Relaxed point defects in CdGeN2 (Pna21)

Each is one defect in a periodic cell, named by the atoms that it adds and removes. Nearby atoms may have rearranged, and its site needn't be the most stable one. Unless it was free, the lattice is the bulk crystal's, which may come from another functional.

N in place of one Cd atom (Cd15Ge16N33, charge +3), loosely relaxed in r2SCAN:
64
Lattice="-5.6129 -6.8921 5.4257 5.6129 -6.8921 5.4257 -5.6129 6.8921 5.4257" pbc="T T T"
N 0.636 -2.391 2.227
N -2.146 -1.058 2.154
Ge -0.35 -0.874 2.702
N -3.118 -2.808 4.449
N -0.309 -0.71 4.553
N 2.183 -5.781 4.894
N -0.671 -4.657 4.878
N -3.407 -5.862 4.973
N -3.513 1.091 4.969
Cd -5.225 -2.632 5.275
Ge -5.211 -6.047 5.414
Ge -2.456 -4.327 5.391
Ge 3.212 -4.283 5.399
Cd 0.444 -2.645 5.357
Cd -2.406 -0.851 5.385
Ge -5.308 0.854 5.378
Ge -2.416 2.572 5.41
Cd -5.172 4.254 5.42
Ge 0.457 -5.994 5.487
N 3.114 -4.102 7.243
N -5.358 -6.25 7.256
N 0.311 -6.138 7.307
N -2.553 -4.042 7.274
N -5.384 0.573 7.26
N -2.532 2.822 7.264
N -5.014 -2.444 7.506
N -2.192 -7.963 7.561
N 0.646 -2.391 7.593
N -2.196 -1.071 7.715
N -7.764 -1.096 7.763
Ge 2.562 -9.475 8.022
Ge -0.461 -7.621 8.01
Ge -3.277 -2.519 8.042
Ge -3.179 -9.467 8.131
Cd -3.281 -6.018 8.075
Cd -0.48 -4.227 8.147
Ge -5.955 -0.993 8.063
Ge -0.355 -0.908 8.111
Cd -3.288 0.881 8.063
Cd -6.023 2.555 8.083
Cd 2.421 -6.01 8.176
Cd -6.057 -4.328 8.208
N -0.281 -7.571 9.859
N -3.044 -9.656 9.981
N -8.728 -2.842 9.968
N -0.203 -0.684 9.956
N -3.578 -2.591 10.206
N -5.456 -1.023 10.207
N -0.621 -11.458 10.277
N -3.51 -5.816 10.317
N -6.278 -4.567 10.377
N -0.786 -4.505 10.368
Ge -5.313 -6.054 10.817
Cd -7.973 -0.948 10.763
Cd -2.216 -0.687 10.8
Cd -2.387 -7.726 10.854
Ge -2.577 -4.36 10.914
N -4.633 -1.942 10.891
N -4.778 -2.08 12.214
N -5.319 -6.306 12.668
N -2.56 -4.164 12.728
Cd -6.135 -4.442 13.469
Ge -3.19 -9.525 13.553
Cd -3.282 -6.089 13.589

N in place of one Cd atom (Cd15Ge16N33, charge -1), loosely relaxed in r2SCAN:
64
Lattice="-5.6129 -6.8921 5.4257 5.6129 -6.8921 5.4257 -5.6129 6.8921 5.4257" pbc="T T T"
N 0.652 -2.356 2.154
N -2.132 -1.042 2.189
Ge -0.33 -0.845 2.664
N -3.079 -2.794 4.526
N -0.201 -0.717 4.515
N -3.405 -5.845 4.907
N 2.186 -5.776 4.889
N -0.63 -4.491 4.887
N -3.507 1.072 4.906
Cd -2.33 -0.809 5.336
Cd -5.208 4.297 5.34
Ge -5.206 -6.038 5.38
Ge 0.379 -6.008 5.353
Ge -2.424 -4.321 5.382
Ge 3.208 -4.294 5.378
Cd -5.17 -2.572 5.364
Cd 0.475 -2.617 5.377
Ge -5.281 0.872 5.39
Ge -2.432 2.56 5.352
N -5.343 -6.212 7.226
N 0.292 -6.173 7.224
N -2.541 -4.077 7.22
N 3.114 -4.073 7.219
N -5.375 0.643 7.233
N -2.581 2.785 7.217
N 0.715 -9.092 7.526
N -2.19 -7.942 7.603
N 0.646 -2.373 7.616
N -4.949 -2.324 7.562
N -7.771 -1.085 7.627
N -2.16 -1.066 7.575
Ge -3.174 -9.466 8.079
Ge 2.568 -9.463 8.118
Ge -0.444 -7.608 8.097
Cd -3.271 -5.999 8.077
Cd 2.405 -5.991 8.102
Cd -0.471 -4.259 8.112
Cd -5.991 -4.204 8.136
Ge -3.177 -2.562 8.11
Ge -5.97 -0.866 8.147
Ge -0.373 -0.881 8.094
Cd -3.297 0.819 8.067
Cd -6.02 2.597 8.068
N -3.035 -9.678 9.928
N -0.3 -7.539 9.937
N -8.728 -2.824 9.942
N -2.984 -2.759 9.909
N -0.292 -0.629 9.942
N -5.83 -0.617 9.951
N -6.402 -4.762 10.168
N -0.601 -11.408 10.3
N -3.462 -5.797 10.32
N -0.683 -4.535 10.34
Cd -2.395 -7.719 10.816
Ge -5.262 -6.027 10.778
Ge -2.504 -4.261 10.795
Cd -7.828 -0.962 10.774
Cd -2.45 -0.857 10.783
N -5.336 -2.945 12.057
N -5.301 -6.292 12.635
N -2.515 -4.081 12.665
Ge -3.171 -9.475 13.524
Cd -3.229 -6.037 13.513
Cd -6.198 -4.508 13.516

N in place of one Cd atom (Cd15Ge16N33, charge -3), loosely relaxed in r2SCAN:
64
Lattice="-5.6129 -6.8921 5.4257 5.6129 -6.8921 5.4257 -5.6129 6.8921 5.4257" pbc="T T T"
N 0.604 -2.368 2.204
N -2.197 -1.064 2.252
Ge -0.397 -0.861 2.699
N -3.034 -2.833 4.504
N -0.232 -0.689 4.55
N -0.688 -4.571 4.913
N -3.413 1.012 4.92
N -3.431 -5.887 4.957
N 2.161 -5.692 4.964
Cd -5.139 -2.632 5.28
Ge -5.263 -6.04 5.406
Ge 0.396 -6 5.425
Ge 3.209 -4.256 5.415
Cd 0.417 -2.647 5.406
Cd -2.342 -0.921 5.409
Ge -5.184 0.773 5.437
Ge -2.435 2.547 5.399
Cd -5.271 4.28 5.357
Ge -2.488 -4.326 5.458
N -5.397 -6.229 7.266
N 0.216 -6.203 7.276
N -2.722 -4.004 7.254
N 3.084 -4.049 7.268
N -5.332 0.609 7.284
N -2.603 2.8 7.252
N -5.105 -2.381 7.463
N -2.194 -7.955 7.634
N 0.573 -2.376 7.646
N -2.247 -1.034 7.616
N 0.605 -9.262 7.735
N -7.877 -1.039 7.668
Ge -6.05 -0.907 8.041
Ge -3.208 -9.456 8.108
Ge 2.387 -9.47 8.089
Ge -0.377 -7.768 8.107
Cd -3.272 -5.987 8.071
Cd 2.326 -6 8.092
Ge -0.47 -0.874 8.144
Cd -6.078 2.568 8.083
Cd -6.034 -4.247 8.204
Cd -0.688 -4.209 8.216
Cd -3.254 0.858 8.183
Ge -3.437 -2.354 8.418
N -2.261 -2.9 9.741
N -5.642 -0.709 9.886
N -3.082 -9.646 9.97
N -0.312 -7.561 9.975
N -8.74 -2.828 9.978
N -4.451 -1.588 10
N -0.317 -0.634 9.986
N -0.642 -11.434 10.287
N -3.47 -5.792 10.343
N -6.294 -4.58 10.362
N -0.547 -4.654 10.469
Cd -2.395 -7.702 10.813
Ge -5.273 -6.022 10.834
Ge -2.382 -4.33 10.825
Cd -7.797 -0.967 10.8
Cd -2.519 -0.918 10.879
N -5.377 -6.274 12.686
N -2.555 -4.1 12.679
Cd -6.065 -4.257 13.384
Ge -3.246 -9.469 13.559
Cd -3.326 -6 13.566

N in place of one Cd atom (Cd15Ge16N33, charge +2, atomic moments summing to 0.7 μB), loosely relaxed in r2SCAN:
64
Lattice="-5.6129 -6.8921 5.4257 5.6129 -6.8921 5.4257 -5.6129 6.8921 5.4257" pbc="T T T"
N 0.648 -2.363 2.208
N -2.15 -1.058 2.198
Ge -0.358 -0.849 2.664
N -3.014 -2.795 4.523
N -0.271 -0.645 4.523
N -3.436 -5.806 4.902
N 2.179 -5.815 4.936
N -0.649 -4.588 4.874
N -3.474 1.088 4.928
Cd -5.13 -2.632 5.246
Ge -5.253 -6.014 5.381
Ge -2.438 -4.308 5.407
Ge 3.223 -4.289 5.399
Cd 0.427 -2.581 5.372
Cd -2.372 -0.841 5.383
Ge -5.266 0.897 5.379
Ge -2.506 2.594 5.426
Cd -5.225 4.303 5.393
Ge 0.492 -5.776 5.614
N -5.327 -6.228 7.232
N -2.516 -4.083 7.243
N 3.097 -4.084 7.249
N -5.33 0.647 7.257
N -2.536 2.809 7.263
N 0.285 -6.198 7.353
N -2.167 -7.951 7.65
N -4.941 -2.414 7.557
N 0.634 -2.354 7.61
N -2.17 -1.05 7.612
N 0.644 -9.211 7.686
N -7.803 -1.062 7.672
Ge -6.002 -0.966 7.698
Ge -3.177 -9.463 8.129
Ge 2.435 -9.437 8.094
Ge -0.375 -7.758 8.147
Cd -3.252 -6 8.106
Cd 2.445 -6.037 8.138
Cd -6.011 -4.281 8.096
Ge -3.138 -2.567 8.115
Ge -0.379 -0.849 8.115
Cd -3.228 0.857 8.105
Cd -6.071 2.615 8.058
Cd -0.476 -4.233 8.187
N -3.046 -2.757 9.931
N -3.09 -9.692 9.978
N -0.311 -7.529 10.008
N -8.692 -2.782 9.965
N -0.259 -0.644 9.96
N -6.388 -4.737 10.229
N -0.633 -11.421 10.278
N -3.456 -5.779 10.339
N -5.666 -1.036 10.255
N -0.672 -4.505 10.387
N -5.377 -2.062 10.65
Cd -2.432 -7.714 10.754
Ge -2.493 -4.25 10.827
Cd -2.363 -0.884 10.82
Ge -5.209 -6.069 10.851
Cd -8.223 -0.864 10.901
N -5.332 -6.234 12.686
N -2.543 -4.062 12.675
Cd -6.009 -4.235 13.416
Ge -3.199 -9.493 13.539
Cd -3.25 -5.986 13.516

N in place of one Cd atom (Cd15Ge16N33, charge +4, atomic moments summing to 0.7 μB), loosely relaxed in r2SCAN:
64
Lattice="-5.6129 -6.8921 5.4257 5.6129 -6.8921 5.4257 -5.6129 6.8921 5.4257" pbc="T T T"
N 0.64 -2.398 2.233
N -2.148 -1.049 2.153
Ge -0.352 -0.88 2.686
N -3.116 -2.799 4.448
N -0.327 -0.693 4.547
N 2.184 -5.775 4.889
N -0.672 -4.637 4.887
N -3.4 -5.852 4.972
N -3.518 1.07 4.96
Cd -5.212 -2.612 5.281
Ge -5.199 -6.049 5.419
Ge -2.458 -4.312 5.397
Ge 3.205 -4.277 5.408
Cd 0.445 -2.659 5.357
Cd -2.425 -0.871 5.402
Ge -5.321 0.854 5.381
Ge -2.516 2.572 5.422
Cd -5.174 4.269 5.421
Ge 0.457 -5.98 5.486
N -5.341 -6.258 7.261
N 0.305 -6.136 7.302
N 3.102 -4.104 7.252
N -2.557 -4.038 7.282
N -5.382 0.581 7.262
N -2.495 2.828 7.26
N -5.015 -2.437 7.519
N -2.191 -7.962 7.563
N 0.645 -2.383 7.589
N -2.194 -1.063 7.711
N -7.764 -1.091 7.753
Ge 2.555 -9.467 8.02
Ge -0.454 -7.625 8
Ge -3.173 -9.459 8.13
Cd -3.26 -6.019 8.074
Cd -6.042 -4.317 8.104
Cd -0.479 -4.228 8.143
Ge -3.275 -2.516 8.053
Ge -5.956 -0.983 8.076
Ge -0.358 -0.91 8.117
Cd -3.296 0.882 8.07
Cd -6.033 2.558 8.087
Cd 2.406 -6.021 8.157
N -0.279 -7.565 9.853
N -3.051 -9.655 9.979
N -8.707 -2.82 9.966
N -0.204 -0.679 9.959
N -3.571 -2.592 10.195
N -5.46 -1.003 10.194
N -0.615 -11.449 10.323
N -3.484 -5.807 10.319
N -6.388 -4.766 10.259
N -0.771 -4.493 10.369
Cd -7.972 -0.923 10.772
Cd -2.219 -0.674 10.802
Cd -2.357 -7.737 10.855
Ge -5.235 -6.128 10.855
Ge -2.557 -4.342 10.917
N -4.643 -1.94 10.881
N -4.782 -2.072 12.226
N -5.306 -6.295 12.688
N -2.561 -4.155 12.727
Ge -3.192 -9.514 13.545
Cd -3.254 -6.079 13.595
Cd -6.152 -4.485 13.552

N in place of one Cd atom (Cd15Ge16N33, charge -2, atomic moments summing to 0.7 μB), loosely relaxed in r2SCAN:
64
Lattice="-5.6129 -6.8921 5.4257 5.6129 -6.8921 5.4257 -5.6129 6.8921 5.4257" pbc="T T T"
N 0.613 -2.368 2.202
N -2.192 -1.07 2.248
Ge -0.392 -0.864 2.696
N -3.052 -2.818 4.518
N -0.243 -0.678 4.547
N -3.433 -5.873 4.943
N -0.681 -4.542 4.914
N -3.419 1.038 4.927
N 2.153 -5.725 4.957
Cd -5.16 -2.636 5.296
Ge -5.265 -6.041 5.403
Ge -2.48 -4.318 5.428
Ge 3.201 -4.273 5.41
Cd 0.426 -2.619 5.406
Cd -2.349 -0.893 5.394
Ge -5.192 0.79 5.433
Ge -2.422 2.563 5.403
Cd -5.259 4.278 5.362
Ge 0.382 -5.96 5.465
N -2.661 -4.044 7.241
N -5.382 -6.234 7.262
N 0.226 -6.199 7.3
N 3.078 -4.061 7.263
N -5.334 0.604 7.282
N -2.592 2.798 7.255
N -5.061 -2.402 7.512
N -2.184 -7.958 7.634
N -2.251 -1.049 7.62
N 0.614 -9.259 7.708
N 0.575 -2.38 7.65
N -7.862 -1.055 7.655
Ge -6.043 -0.919 8.029
Ge -3.202 -9.463 8.111
Ge 2.388 -9.471 8.095
Ge -0.369 -7.775 8.112
Cd -3.274 -6.009 8.087
Cd 2.347 -6.011 8.105
Ge -0.462 -0.877 8.146
Cd -6.07 2.573 8.08
Cd -6.054 -4.273 8.198
Cd -0.624 -4.24 8.22
Cd -3.256 0.862 8.162
Ge -3.322 -2.499 8.257
N -2.372 -2.875 9.773
N -5.673 -0.679 9.905
N -3.082 -9.659 9.97
N -0.303 -7.562 9.98
N -8.725 -2.813 9.975
N -0.319 -0.641 9.987
N -4.565 -1.47 10.072
N -0.646 -11.438 10.292
N -3.47 -5.799 10.347
N -6.277 -4.558 10.366
N -0.571 -4.636 10.459
Cd -2.395 -7.71 10.802
Ge -5.275 -6.018 10.834
Ge -2.4 -4.332 10.833
Cd -7.9 -0.931 10.819
Cd -2.512 -0.918 10.88
N -5.384 -6.277 12.687
N -2.549 -4.101 12.686
Cd -6.055 -4.254 13.392
Cd -3.321 -6.01 13.543
Ge -3.24 -9.475 13.553

N in place of one Ge atom (Cd16Ge15N33, charge +1), loosely relaxed in r2SCAN:
64
Lattice="-5.6129 -6.8921 5.4257 5.6129 -6.8921 5.4257 -5.6129 6.8921 5.4257" pbc="T T T"
N 0.624 -2.322 2.258
N -2.127 -1.054 2.28
Ge -0.329 -0.764 2.731
N -3.056 -2.774 4.571
N -0.176 -0.38 4.707
N -3.421 -5.806 4.873
N 2.19 -5.843 4.949
N -0.619 -4.509 4.928
N -3.498 1.046 4.911
Ge -5.216 -6.011 5.344
Ge 0.379 -6.031 5.414
Ge -2.421 -4.311 5.406
Ge 3.207 -4.327 5.387
Cd -5.188 -2.593 5.385
Cd 0.458 -2.567 5.371
Cd -2.345 -0.825 5.381
Ge -5.299 0.845 5.422
Ge -2.393 2.451 5.431
Cd -5.157 4.279 5.364
N -5.334 -6.214 7.198
N 3.143 -4.112 7.245
N 0.25 -6.237 7.268
N -2.562 -4.112 7.266
N -5.357 0.655 7.276
N -2.529 2.775 7.258
N 0.64 -9.233 7.644
N -2.194 -7.964 7.638
N -4.995 -2.368 7.641
N 0.666 -2.407 7.622
N -7.801 -1.08 7.641
N -2.169 -1.09 7.611
Ge -0.354 -0.884 7.975
Ge -3.175 -9.484 8.115
Ge 2.432 -9.446 8.149
Ge -0.398 -7.748 8.128
Cd -3.281 -6.043 8.127
Cd 2.343 -6.025 8.079
Cd -0.473 -4.304 8.121
Ge -3.194 -2.582 8.11
Ge -6.002 -0.862 8.129
Cd -3.263 0.833 8.129
Cd -6.084 2.61 8.096
Cd -6.01 -4.318 8.152
N -0.201 -0.623 9.842
N -3.08 -9.711 9.962
N -0.36 -7.547 9.989
N -8.58 -2.894 9.971
N -3.106 -2.788 9.971
N -5.89 -0.659 9.984
N -0.622 -11.422 10.263
N -3.802 -5.866 10.403
N -6.078 -4.799 10.415
N -0.767 -4.571 10.368
Cd -2.464 -7.732 10.821
N -5.271 -6.061 10.8
Cd -5.188 -2.618 10.827
Cd -7.989 -0.864 10.807
Cd -2.29 -0.865 10.822
Ge -2.58 -4.316 10.867
N -5.356 -6.229 12.349
N -2.585 -4.084 12.705
Cd -6.014 -4.326 13.437
Ge -3.141 -9.511 13.537
Cd -3.301 -6.054 13.476

N in place of one Ge atom (Cd16Ge15N33, charge +3), loosely relaxed in r2SCAN:
64
Lattice="-5.6129 -6.8921 5.4257 5.6129 -6.8921 5.4257 -5.6129 6.8921 5.4257" pbc="T T T"
N -2.167 -1.039 2.248
N 0.603 -2.3 2.342
Ge -0.394 -0.764 2.708
N -3.093 -2.823 4.523
N -0.257 -0.401 4.746
N -3.433 -5.816 4.838
N 2.178 -5.826 4.945
N -0.622 -4.515 4.923
N -3.448 1.021 4.922
Ge -5.216 -6.002 5.339
Ge 0.376 -6.032 5.413
Ge -2.425 -4.329 5.387
Ge 3.193 -4.327 5.408
Cd -5.196 -2.627 5.399
Cd 0.453 -2.582 5.378
Cd -2.532 -0.928 5.411
Ge -5.244 0.877 5.431
Cd -5.076 4.404 5.421
Ge -2.485 2.507 5.459
N -5.308 -6.217 7.216
N -2.548 -4.104 7.237
N 0.249 -6.236 7.261
N 3.132 -4.106 7.261
N -5.376 0.645 7.268
N -2.58 2.79 7.28
N 0.623 -9.259 7.617
N -2.188 -7.97 7.63
N 0.662 -2.383 7.61
N -2.207 -1.089 7.614
N -5.012 -2.393 7.659
N -7.813 -1.072 7.664
Ge -0.408 -0.933 8.021
Ge -3.184 -9.461 8.148
Ge 2.424 -9.457 8.109
Ge -0.387 -7.748 8.099
Cd -3.266 -6.037 8.117
Cd 2.323 -6.009 8.087
Cd -0.455 -4.296 8.089
Ge -3.202 -2.603 8.107
Ge -6.004 -0.871 8.137
Cd -3.29 0.837 8.144
Cd -6.061 2.603 8.114
Cd -6.033 -4.33 8.163
N -0.229 -0.609 9.856
N -3.076 -9.696 9.993
N -0.263 -7.54 9.969
N -8.578 -2.853 9.972
N -3.069 -2.791 9.961
N -5.867 -0.675 9.989
N -0.635 -11.422 10.278
N -3.026 -5.847 10.27
N -6.237 -4.942 10.431
N -0.507 -4.434 10.357
Cd -2.333 -7.804 10.839
Ge -2.317 -4.242 10.821
Cd -5.125 -2.631 10.819
Cd -7.963 -0.836 10.802
Cd -2.324 -0.838 10.8
N -5.881 -6.172 10.943
N -5.626 -6.246 12.272
N -2.551 -4.073 12.66
Cd -3.236 -6.022 13.426
Ge -3.154 -9.501 13.537
Cd -6.062 -4.304 13.461

N in place of one Ge atom (Cd16Ge15N33, charge -1), loosely relaxed in r2SCAN:
64
Lattice="-5.6129 -6.8921 5.4257 5.6129 -6.8921 5.4257 -5.6129 6.8921 5.4257" pbc="T T T"
N 0.624 -2.291 2.348
N -2.13 -1.032 2.298
Ge -0.34 -0.752 2.789
N -3.053 -2.798 4.547
N -3.453 -5.807 4.819
N -0.267 -0.613 4.842
N 2.189 -5.818 4.94
N -0.641 -4.556 4.898
N -3.444 1.117 4.926
Ge -5.237 -6.002 5.346
Ge 0.384 -6.039 5.4
Ge -2.435 -4.329 5.382
Ge 3.214 -4.31 5.393
Cd 0.458 -2.685 5.401
Cd -5.185 -2.633 5.36
Cd -2.503 -0.832 5.415
Ge -5.235 0.892 5.401
Ge -2.477 2.672 5.389
Cd -5.223 4.409 5.479
N 0.277 -6.251 7.249
N -5.331 -6.204 7.226
N -2.547 -4.106 7.227
N 3.105 -4.079 7.243
N -5.362 0.637 7.252
N -2.611 2.803 7.272
N 0.667 -9.261 7.64
N -2.148 -7.981 7.609
N 0.611 -2.455 7.616
N -5.005 -2.383 7.604
N -2.243 -1.102 7.63
N -7.816 -1.082 7.669
Ge -0.438 -0.986 8.043
Ge -3.164 -9.451 8.148
Ge 2.456 -9.46 8.129
Ge -0.358 -7.767 8.114
Cd 2.356 -5.992 8.113
Ge -3.222 -2.617 8.114
Ge -6.004 -0.879 8.116
Cd -3.274 0.854 8.116
Cd -6.057 2.599 8.079
Cd -3.253 -6.032 8.18
Cd -0.484 -4.352 8.154
Cd -6.055 -4.326 8.247
N -0.29 -0.597 9.874
N -3.069 -9.686 9.993
N -0.189 -7.541 9.954
N -3.033 -2.798 9.961
N -8.842 -2.73 9.983
N -5.862 -0.647 9.96
N -0.635 -11.423 10.206
N -3.183 -5.882 10.325
N -0.537 -4.43 10.402
N -6.359 -4.349 10.381
Cd -2.313 -7.762 10.832
Ge -2.385 -4.35 10.796
Cd -5.145 -2.625 10.801
Cd -2.35 -0.861 10.841
Cd -7.966 -0.84 10.783
N -5.42 -6.449 10.954
N -5.441 -6.477 12.317
N -2.522 -4.063 12.665
Cd -6.034 -4.372 13.249
Cd -3.32 -6.028 13.354
Ge -3.206 -9.486 13.557

N in place of one Ge atom (Cd16Ge15N33, charge -3), loosely relaxed in r2SCAN:
64
Lattice="-5.6129 -6.8921 5.4257 5.6129 -6.8921 5.4257 -5.6129 6.8921 5.4257" pbc="T T T"
N 0.6 -2.376 2.24
N -2.127 -1.037 2.248
Ge -0.302 -0.795 2.615
N 0.237 -0.39 4.406
N -2.943 -2.659 4.595
N -3.423 -5.762 4.885
N -0.593 -4.467 4.946
N 2.174 -5.824 4.966
N -3.481 1.113 4.951
Ge -5.248 -5.987 5.327
Ge 0.373 -5.999 5.43
Ge -2.405 -4.252 5.381
Ge 3.208 -4.323 5.428
Cd -5.093 -2.627 5.38
Cd 0.45 -2.449 5.425
Ge -5.257 0.815 5.428
Ge -2.565 2.708 5.439
Cd -5.381 4.245 5.441
Cd -1.913 -0.517 5.466
N -5.309 -6.188 7.162
N -2.528 -4.08 7.236
N 0.248 -6.258 7.28
N 3.08 -4.1 7.282
N -5.371 0.605 7.279
N -2.684 2.771 7.308
N -2.152 -8.046 7.598
N -5.006 -2.413 7.635
N 0.672 -9.259 7.695
N 0.581 -2.408 7.659
N -7.799 -1.126 7.708
N -2.201 -1.104 7.687
Cd -3.167 -6.078 7.893
Ge -0.376 -7.788 8.141
Cd -0.462 -4.309 8.142
Ge -3.213 -2.597 8.114
Ge -6 -0.913 8.146
Cd -3.263 0.813 8.132
Cd -6.088 2.555 8.111
Ge -3.214 -9.491 8.161
Ge 2.471 -9.442 8.166
Cd 2.358 -6.026 8.152
Ge -0.388 -0.856 8.183
Cd -6.038 -4.397 8.328
N -3.099 -9.731 10
N -0.275 -7.588 9.991
N -4.772 -6.066 9.95
N -3.111 -2.871 9.968
N -8.977 -2.728 10.009
N -5.885 -0.608 9.987
N -0.338 -0.663 10.053
N -3.403 -6.058 10.16
N -0.64 -11.387 10.266
N -0.733 -4.625 10.371
N -6.467 -4.213 10.429
Cd -8.01 -0.868 10.75
Ge -2.546 -4.423 10.828
Cd -2.428 -0.896 10.839
Cd -2.351 -7.843 10.892
Cd -5.196 -2.572 10.869
N -5.399 -6.335 12.705
N -2.555 -4.084 12.682
Cd -6.076 -4.384 13.276
Cd -3.37 -6.072 13.427
Ge -3.242 -9.504 13.584

N in place of one Ge atom (Cd16Ge15N33, charge +2, atomic moments summing to 0.7 μB), loosely relaxed in r2SCAN:
64
Lattice="-5.6129 -6.8921 5.4257 5.6129 -6.8921 5.4257 -5.6129 6.8921 5.4257" pbc="T T T"
N -2.176 -1.044 2.249
N 0.606 -2.289 2.336
Ge -0.4 -0.758 2.695
N -3.086 -2.823 4.525
N -0.257 -0.395 4.742
N -3.436 -5.814 4.842
N -0.62 -4.522 4.916
N -3.444 1.031 4.925
N 2.183 -5.829 4.951
Ge -5.221 -5.998 5.342
Ge 0.38 -6.034 5.414
Ge -2.42 -4.327 5.385
Ge 3.193 -4.325 5.404
Cd -5.2 -2.621 5.398
Cd 0.448 -2.583 5.375
Cd -2.545 -0.923 5.404
Ge -5.245 0.864 5.416
Cd -5.083 4.395 5.423
Ge -2.487 2.514 5.458
N -5.33 -6.211 7.21
N -2.54 -4.1 7.233
N 0.25 -6.243 7.261
N 3.128 -4.101 7.26
N -5.365 0.643 7.264
N -2.585 2.79 7.282
N 0.629 -9.263 7.614
N -2.174 -7.977 7.627
N 0.663 -2.379 7.61
N -2.209 -1.089 7.608
N -5.01 -2.395 7.662
N -7.809 -1.07 7.675
Ge -0.409 -0.931 8.018
Ge -3.181 -9.451 8.149
Ge 2.426 -9.465 8.11
Ge -0.384 -7.756 8.116
Cd -3.256 -6.042 8.091
Cd 2.323 -6.01 8.091
Cd -0.454 -4.305 8.104
Ge -3.198 -2.608 8.105
Ge -5.998 -0.868 8.138
Cd -3.287 0.84 8.147
Cd -6.053 2.607 8.102
Cd -6.033 -4.332 8.166
N -0.231 -0.605 9.852
N -3.088 -9.704 9.989
N -0.255 -7.543 9.969
N -8.572 -2.85 9.973
N -3.063 -2.791 9.961
N -5.865 -0.672 9.986
N -0.638 -11.419 10.272
N -3.073 -5.845 10.274
N -6.242 -4.941 10.432
N -0.509 -4.437 10.375
Ge -2.316 -4.252 10.821
Cd -5.117 -2.617 10.821
Cd -7.959 -0.837 10.811
Cd -2.321 -0.843 10.803
Cd -2.331 -7.816 10.857
N -5.888 -6.17 10.94
N -5.627 -6.244 12.269
N -2.547 -4.077 12.662
Cd -3.227 -6.019 13.436
Ge -3.154 -9.498 13.545
Cd -6.062 -4.299 13.457

N in place of one Ge atom (Cd16Ge15N33, charge -2, atomic moments summing to 0.7 μB), loosely relaxed in r2SCAN:
64
Lattice="-5.6129 -6.8921 5.4257 5.6129 -6.8921 5.4257 -5.6129 6.8921 5.4257" pbc="T T T"
N 0.596 -2.378 2.242
N -2.133 -1.036 2.268
Ge -0.303 -0.795 2.619
N 0.238 -0.42 4.416
N -2.935 -2.665 4.594
N -3.423 -5.764 4.889
N -0.593 -4.468 4.948
N -3.476 1.104 4.95
N 2.177 -5.831 4.959
Ge -5.248 -5.994 5.332
Ge 0.375 -6.003 5.426
Ge -2.403 -4.262 5.389
Ge 3.209 -4.326 5.419
Cd -5.097 -2.625 5.375
Cd 0.471 -2.469 5.427
Cd -1.965 -0.566 5.439
Ge -5.257 0.817 5.428
Ge -2.541 2.696 5.425
Cd -5.358 4.248 5.438
N -5.315 -6.191 7.166
N -2.532 -4.086 7.246
N 0.246 -6.252 7.278
N 3.066 -4.096 7.272
N -5.373 0.615 7.28
N -2.672 2.78 7.294
N -2.163 -8.025 7.613
N -5.004 -2.399 7.63
N 0.67 -9.254 7.687
N 0.577 -2.4 7.657
N -7.801 -1.117 7.703
N -2.196 -1.103 7.661
Cd -3.184 -6.069 7.943
Ge -0.377 -7.781 8.138
Cd 2.35 -6.016 8.145
Cd -0.46 -4.305 8.14
Ge -3.214 -2.591 8.107
Ge -6.003 -0.903 8.144
Cd -3.257 0.82 8.121
Cd -6.087 2.56 8.114
Ge -3.215 -9.488 8.152
Ge 2.465 -9.445 8.162
Ge -0.388 -0.844 8.181
Cd -6.054 -4.372 8.288
N -4.756 -6.082 9.909
N -3.091 -9.733 9.99
N -0.274 -7.584 9.988
N -3.118 -2.851 9.965
N -8.95 -2.734 10.002
N -5.891 -0.612 9.988
N -0.341 -0.668 10.052
N -0.633 -11.388 10.275
N -3.409 -6.042 10.299
N -0.734 -4.619 10.372
N -6.438 -4.282 10.414
Ge -2.543 -4.391 10.824
Cd -8.013 -0.864 10.761
Cd -2.338 -7.859 10.889
Cd -5.223 -2.594 10.856
Cd -2.423 -0.891 10.851
N -5.398 -6.318 12.712
N -2.558 -4.083 12.679
Cd -6.075 -4.375 13.295
Cd -3.371 -6.07 13.433
Ge -3.243 -9.496 13.576

Cd in place of one N atom (Cd17Ge16N31, charge +1), loosely relaxed in r2SCAN:
64
Lattice="-5.6129 -6.8921 5.4257 5.6129 -6.8921 5.4257 -5.6129 6.8921 5.4257" pbc="T T T"
N 0.628 -2.373 2.195
N -2.076 -1.04 2.251
Ge -0.29 -0.871 2.867
N -3.092 -2.809 4.563
N -3.467 -5.816 4.747
N -0.345 -0.731 4.716
N 2.145 -5.842 4.904
N -3.493 1.061 4.867
N -0.665 -4.564 4.952
Ge 3.128 -4.304 5.309
Cd -5.207 -2.617 5.348
Ge 0.359 -6.058 5.4
Ge -2.473 -4.364 5.356
Cd 0.393 -2.662 5.406
Cd -2.454 -0.852 5.41
Ge -5.272 0.859 5.372
Ge -2.504 2.547 5.393
Cd -5.213 4.341 5.383
N 2.994 -4.089 7.177
N -5.365 0.644 7.222
N -2.618 2.753 7.224
N 0.247 -6.256 7.256
N -2.705 -4.257 7.256
Cd -4.608 -5.775 7.433
N -2.08 -8.08 7.546
N 0.764 -9.263 7.575
N 0.59 -2.357 7.62
N -4.996 -2.349 7.595
N -2.224 -1.159 7.616
N -7.794 -1.117 7.663
Cd -0.4 -4.255 8.04
Ge -3.195 -9.499 8.081
Ge 2.53 -9.454 8.143
Ge -0.278 -7.845 8.064
Cd 2.378 -6.056 8.059
Ge -3.217 -2.644 8.119
Ge -0.439 -0.868 8.075
Ge -6 -0.841 8.111
Cd -3.258 0.8 8.094
Cd -5.998 2.579 8.135
Cd -6.334 -3.961 8.257
Cd -2.387 -6.169 8.629
N -3.182 -9.689 9.928
N -0.34 -7.534 9.919
N -8.72 -2.826 9.942
N -0.32 -0.623 9.903
N -3.095 -2.811 9.969
N -5.911 -0.663 9.958
N -0.761 -11.282 10.055
N -0.674 -4.537 10.284
N -6.286 -4.553 10.373
N -3.42 -5.833 10.546
Ge 0.259 -12.765 10.557
Ge -5.26 -6.072 10.847
Cd -5.172 -2.587 10.791
Cd -2.347 -0.859 10.847
Cd -8.042 -0.832 10.756
Cd -2.381 -7.895 10.906
Ge -2.431 -4.269 10.893
N -5.391 -6.244 12.684
N -2.445 -4.057 12.72
Cd -6.077 -4.235 13.314
Cd -3.254 -6.034 13.397
Ge -3.255 -9.471 13.53
